Relaxed structures from a DFT study of a free-standing (011) film of 12 cation layers cut from polar orthorhombic (Pca21) HfO2; polar axis c, 1×2 cell, with 1 × (O²⁻ added on the positive face and O²⁻ taken off on the negative face) per 74 Å² cell

They can include metastable forms, forms that only their symmetry keeps from distorting, and reference structures, such as a clean host or a free molecule. Many lattices were held, and may come from another functional. Learned potentials proposed many of the starting structures, and made any amorphous part.

A film (48 Hf and 96 O atoms), relaxed in r2SCAN+rVV10:
144
Lattice="5.2247 0 0 0 14.2169 0 0 0 35" pbc="T T F"
O 0.08 12.483 6.999
O 4.036 8.769 7.488
O 3.986 1.629 7.606
O 1.283 1.719 7.707
Hf 0.034 0.036 7.884
O 1.316 9.106 7.877
Hf 5.051 10.64 7.937
O 0.87 5.368 7.986
Hf 0.186 7.407 8.046
O 3.547 4.402 8.106
Hf 0.007 3.357 8.193
O 3.153 11.03 8.511
Hf 2.712 1.591 9.255
O 3.92 6.922 9.312
O 3.851 13.917 9.309
Hf 2.82 8.905 9.394
Hf 2.455 5.353 9.471
O 0.521 11.643 9.487
O 1.268 14.194 9.543
O 1.369 7.289 9.687
O 1.586 3.368 9.77
O 4.412 2.643 9.895
O 4.745 9.368 9.931
Hf 2.417 12.311 9.855
O 2.167 10.231 10.808
O 3.84 5.058 11.082
Hf 5.016 7.04 11.277
O 3.878 12.243 11.28
Hf 4.997 14.089 11.279
O 3.195 0.958 11.425
O 1.25 5.383 11.359
Hf 0.212 10.625 11.413
Hf 0.147 3.575 11.475
O 3.196 7.869 11.562
O 1.298 12.635 11.645
O 0.684 1.551 11.969
O 0.583 8.586 12.255
O 3.958 3.307 12.942
Hf 2.779 5.224 12.984
O 3.994 10.459 12.99
Hf 2.444 8.895 13.117
Hf 2.786 12.303 13.128
Hf 2.439 1.711 13.164
O 1.377 3.624 13.209
O 4.61 6.215 13.23
O 1.345 10.767 13.312
O 4.525 13.562 13.275
O 1.97 6.845 13.837
O 1.947 14.002 13.893
O 3.86 8.643 14.707
O 3.831 1.57 14.755
Hf 5.024 3.42 14.825
Hf 5.067 10.5 14.826
Hf 0.183 7.093 14.901
Hf 0.162 -0.001 14.989
O 1.214 1.866 15.029
O 3.261 4.556 15.002
O 1.264 8.949 15.034
O 3.307 11.682 15.086
O 0.657 5.09 15.568
O 0.668 12.215 15.593
O 3.985 6.867 16.479
O 3.973 13.998 16.545
Hf 2.767 1.633 16.6
Hf 2.786 8.729 16.562
Hf 2.43 5.305 16.687
Hf 2.421 12.423 16.75
O 1.36 0.081 16.846
O 4.531 2.8 16.814
O 1.368 7.163 16.789
O 4.548 9.874 16.819
O 1.92 3.317 17.341
O 1.936 10.419 17.351
O 3.84 5.084 18.263
Hf 5.048 6.946 18.325
O 3.836 12.208 18.315
Hf 5.035 14.063 18.404
Hf 0.164 3.521 18.501
Hf 0.167 10.626 18.501
O 3.284 1.032 18.61
O 1.226 5.38 18.571
O 3.29 8.1 18.564
O 1.221 12.497 18.611
O 0.67 1.538 19.138
O 0.669 8.626 19.11
O 3.981 3.309 20.079
Hf 2.77 5.152 20.1
O 3.995 10.423 20.071
Hf 2.446 8.852 20.236
Hf 2.776 12.276 20.171
Hf 2.423 1.731 20.298
O 4.54 6.306 20.329
O 1.367 3.601 20.376
O 1.379 10.699 20.36
O 4.515 13.47 20.401
O 1.941 6.845 20.85
O 1.916 13.976 20.919
O 3.86 8.626 21.801
O 3.823 1.554 21.905
Hf 5.025 3.385 21.944
Hf 5.063 10.473 21.947
Hf 0.184 7.056 21.965
O 3.263 4.551 22.127
O 1.241 8.899 22.099
Hf 0.153 14.172 22.112
O 1.2 1.839 22.198
O 3.282 11.608 22.155
O 0.664 12.178 22.645
O 0.685 5.077 22.662
O 3.972 6.792 23.511
Hf 2.792 8.749 23.635
Hf 2.749 1.612 23.732
O 3.964 13.95 23.659
Hf 2.421 5.2 23.798
Hf 2.407 12.354 23.823
O 1.386 0.008 23.929
O 1.396 7.11 23.889
O 4.452 2.934 23.981
O 4.577 9.792 23.95
O 1.879 10.343 24.433
O 1.88 3.339 24.558
Hf 5.058 6.957 25.244
O 3.825 12.044 25.329
O 3.776 5.25 25.575
O 3.34 8.093 25.578
Hf 5 13.918 25.586
O 3.302 1.047 25.672
O 1.253 12.41 25.697
Hf 0.009 3.45 25.81
O 1.059 5.383 25.843
Hf 0.143 10.548 25.81
O 0.636 1.496 26.145
O 0.703 8.465 26.258
Hf 2.555 4.994 27.199
Hf 2.499 8.75 27.227
Hf 2.762 12.226 27.18
Hf 2.3 1.614 27.264
O 3.762 3.28 27.27
O 3.918 10.246 27.252
O 4.499 13.236 27.354
O 1.476 10.556 27.479
O 1.278 3.489 27.594
O 2.672 6.834 28.001
O 2.09 14.024 27.968

A film (48 Hf and 96 O atoms), relaxed in r2SCAN+rVV10:
144
Lattice="5.2247 0 0 0 14.2169 0 0 0 35" pbc="T T F"
O 0.106 12.488 7.005
O 4.063 8.773 7.494
O 4.014 1.634 7.612
O 1.311 1.725 7.71
Hf 0.061 0.041 7.89
O 1.344 9.11 7.878
Hf 5.078 10.645 7.942
O 0.898 5.372 7.992
O 3.574 4.405 8.115
Hf 0.214 7.411 8.05
Hf 0.036 3.361 8.199
O 3.18 11.036 8.515
Hf 2.739 1.597 9.26
O 3.948 6.927 9.316
O 3.879 13.923 9.315
Hf 2.847 8.911 9.398
Hf 2.482 5.358 9.477
O 0.55 11.649 9.49
O 1.296 14.2 9.549
O 1.396 7.295 9.692
O 1.613 3.372 9.776
O 4.441 2.646 9.902
O 4.773 9.376 9.934
Hf 2.445 12.318 9.86
O 2.194 10.236 10.814
O 3.866 5.061 11.088
Hf 5.042 7.045 11.28
O 3.906 12.251 11.285
Hf 5.024 14.096 11.287
O 3.222 0.962 11.434
O 1.276 5.388 11.363
Hf 0.239 10.633 11.416
Hf 0.173 3.579 11.481
O 3.224 7.876 11.563
O 1.326 12.643 11.649
O 0.712 1.557 11.976
O 0.609 8.592 12.258
O 3.984 3.31 12.95
Hf 2.805 5.228 12.989
O 4.02 10.468 12.991
Hf 2.471 8.903 13.115
Hf 2.814 12.312 13.132
Hf 2.465 1.715 13.175
O 1.403 3.629 13.216
O 4.635 6.222 13.231
O 1.372 10.775 13.314
O 4.553 13.569 13.284
O 1.996 6.852 13.839
O 1.973 14.007 13.902
O 3.887 8.651 14.706
O 3.855 1.573 14.767
Hf 5.05 3.422 14.833
Hf 5.094 10.509 14.825
Hf 0.208 7.1 14.899
Hf 0.187 0.003 15.004
O 1.239 1.869 15.039
O 3.287 4.564 15.005
O 1.289 8.957 15.034
O 3.335 11.69 15.09
O 0.68 5.098 15.569
O 0.698 12.218 15.599
O 4.004 6.875 16.477
Hf 2.797 1.634 16.617
Hf 2.807 8.736 16.556
O 4.009 14.005 16.566
Hf 2.451 5.308 16.686
O 4.557 2.809 16.819
O 1.388 7.171 16.791
O 4.57 9.881 16.819
Hf 2.452 12.432 16.754
O 1.393 0.082 16.857
O 1.947 3.327 17.339
O 1.959 10.421 17.355
O 3.862 5.088 18.263
Hf 5.064 6.95 18.316
O 3.864 12.219 18.327
Hf 5.07 14.073 18.445
Hf 0.194 3.519 18.507
Hf 0.19 10.634 18.494
O 3.319 1.038 18.628
O 1.243 5.386 18.577
O 3.303 8.11 18.56
O 1.246 12.491 18.607
O 0.711 1.553 19.132
O 0.678 8.635 19.113
O 4.012 3.3 20.084
Hf 2.793 5.153 20.095
O 3.995 10.42 20.062
Hf 2.449 8.844 20.224
Hf 2.799 12.308 20.163
Hf 2.455 1.721 20.327
O 4.548 6.342 20.311
O 1.403 3.591 20.382
O 1.392 10.7 20.376
O 4.552 13.475 20.448
O 1.956 6.859 20.851
O 1.92 13.986 20.869
O 3.845 8.631 21.813
O 3.861 1.525 21.946
Hf 5.063 3.369 21.943
Hf 5.04 10.458 21.896
Hf 0.19 7.027 21.96
O 3.313 4.595 22.077
O 1.216 8.888 22.146
O 3.302 11.678 22.144
Hf 0.246 14.151 22.214
O 1.243 1.828 22.253
O 0.709 5.091 22.603
O 0.664 12.113 22.669
O 3.999 6.818 23.526
Hf 2.766 8.659 23.632
Hf 2.859 1.605 23.793
Hf 2.443 5.135 23.765
Hf 2.367 12.128 23.839
O 1.816 14.061 23.761
O 4.427 9.948 23.922
O 4.454 3.094 23.951
O 1.403 7.044 23.963
O 4.375 14.183 23.95
O 1.879 3.349 24.494
O 1.796 10.205 24.533
Hf 5.032 6.829 25.29
O 3.584 5.344 25.55
O 3.637 12.161 25.54
O 3.394 8.172 25.608
O 0.953 12.25 25.633
O 0.895 1.38 25.83
O 3.576 1.484 25.82
Hf 0.038 3.278 25.831
Hf 5.153 10.389 25.803
O 0.92 5.247 25.98
Hf 4.904 13.93 25.967
O 0.628 8.391 26.29
Hf 2.379 12.122 27.145
Hf 2.584 4.931 27.243
Hf 2.405 8.693 27.223
Hf 2.264 1.289 27.282
O 3.72 10.309 27.307
O 4.088 3.664 27.445
O 1.249 10.484 27.534
O 1.524 3.163 27.559
O 1.148 13.808 27.589
O 3.628 13.812 27.566
O 2.631 6.833 27.995

A film (48 Hf and 96 O atoms), relaxed in r2SCAN+rVV10:
144
Lattice="5.2247 0 0 0 14.2169 0 0 0 35" pbc="T T F"
O 0.091 12.483 7.01
O 4.047 8.768 7.499
O 3.999 1.628 7.616
O 1.296 1.719 7.714
Hf 0.046 0.036 7.894
O 1.328 9.105 7.882
Hf 5.063 10.639 7.947
O 0.882 5.366 7.997
O 3.559 4.399 8.119
Hf 0.198 7.406 8.055
Hf 0.02 3.355 8.203
O 3.164 11.031 8.519
Hf 2.724 1.591 9.264
O 3.932 6.921 9.32
O 3.863 13.917 9.319
Hf 2.832 8.905 9.402
Hf 2.466 5.352 9.481
O 0.534 11.643 9.495
O 1.28 14.195 9.553
O 1.38 7.29 9.696
O 1.597 3.367 9.781
O 4.425 2.64 9.906
O 4.757 9.369 9.939
Hf 2.429 12.312 9.865
O 2.179 10.231 10.817
O 3.851 5.056 11.092
Hf 5.027 7.04 11.285
O 3.89 12.245 11.289
Hf 5.009 14.09 11.29
O 3.206 0.957 11.437
O 1.26 5.383 11.367
Hf 0.224 10.627 11.421
Hf 0.158 3.574 11.485
O 3.208 7.87 11.568
O 1.31 12.636 11.654
O 0.696 1.551 11.981
O 0.594 8.586 12.263
O 3.969 3.306 12.953
Hf 2.79 5.224 12.992
O 4.005 10.461 12.997
Hf 2.456 8.897 13.122
Hf 2.798 12.305 13.137
Hf 2.449 1.71 13.177
O 1.388 3.624 13.219
O 4.62 6.217 13.236
O 1.357 10.768 13.319
O 4.537 13.562 13.287
O 1.981 6.846 13.844
O 1.959 14.002 13.905
O 3.871 8.646 14.712
O 3.84 1.568 14.768
Hf 5.034 3.418 14.835
Hf 5.079 10.503 14.832
Hf 0.193 7.095 14.905
O 1.224 1.864 15.042
O 3.272 4.559 15.008
O 1.274 8.951 15.039
Hf 0.172 14.214 15.004
O 3.319 11.683 15.094
O 0.664 5.092 15.574
O 0.682 12.214 15.601
O 3.992 6.872 16.483
Hf 2.779 1.629 16.615
Hf 2.795 8.733 16.564
O 3.99 13.997 16.563
Hf 2.438 5.305 16.689
O 4.539 2.803 16.82
O 1.377 7.167 16.795
O 4.558 9.876 16.826
Hf 2.434 12.423 16.76
O 1.375 0.076 16.858
O 1.931 3.321 17.343
O 1.945 10.418 17.358
O 3.849 5.087 18.266
Hf 5.054 6.951 18.324
O 3.845 12.209 18.331
Hf 5.05 14.06 18.434
Hf 0.175 3.518 18.506
Hf 0.178 10.625 18.507
O 3.296 1.026 18.624
O 1.229 5.384 18.577
O 3.296 8.112 18.567
O 1.23 12.487 18.617
O 0.686 1.543 19.129
O 0.675 8.629 19.121
O 3.989 3.297 20.079
Hf 2.775 5.154 20.093
O 4.002 10.42 20.084
Hf 2.452 8.842 20.242
Hf 2.787 12.293 20.179
Hf 2.425 1.712 20.312
O 4.535 6.338 20.32
O 1.383 3.591 20.377
O 1.397 10.69 20.379
O 4.537 13.467 20.436
O 1.943 6.855 20.856
O 1.911 13.975 20.899
O 3.845 8.633 21.832
O 3.827 1.525 21.931
Hf 5.037 3.376 21.934
Hf 5.062 10.471 21.93
Hf 0.179 7.038 21.969
O 3.286 4.59 22.08
O 1.223 8.888 22.147
O 1.192 1.82 22.22
O 3.319 11.67 22.166
Hf 0.182 14.132 22.199
O 0.693 5.091 22.612
O 0.714 12.128 22.657
O 3.983 6.801 23.536
Hf 2.774 1.614 23.735
Hf 2.762 8.704 23.652
Hf 2.431 5.155 23.761
O 4.147 13.971 23.845
O 4.425 3.058 23.932
Hf 2.434 12.283 23.852
O 1.604 14.141 23.856
O 1.391 7.061 23.96
O 4.496 9.892 23.951
O 1.853 3.363 24.48
O 1.866 10.281 24.514
Hf 5.023 6.866 25.287
O 3.645 5.261 25.578
O 3.361 8.124 25.613
O 3.682 12.138 25.577
O 0.999 12.282 25.646
O 3.467 1.348 25.677
Hf 5.188 3.347 25.812
Hf 5.204 10.433 25.812
O 0.79 1.478 25.885
Hf 4.932 13.957 25.934
O 0.926 5.282 25.973
O 0.643 8.416 26.285
Hf 2.304 1.423 27.239
Hf 2.527 4.906 27.227
Hf 2.423 8.7 27.238
Hf 2.42 12.18 27.162
O 3.77 10.263 27.31
O 3.844 3.349 27.37
O 1.303 10.516 27.539
O 1.234 13.885 27.539
O 1.352 3.257 27.57
O 3.708 13.861 27.552
O 2.623 6.798 27.99
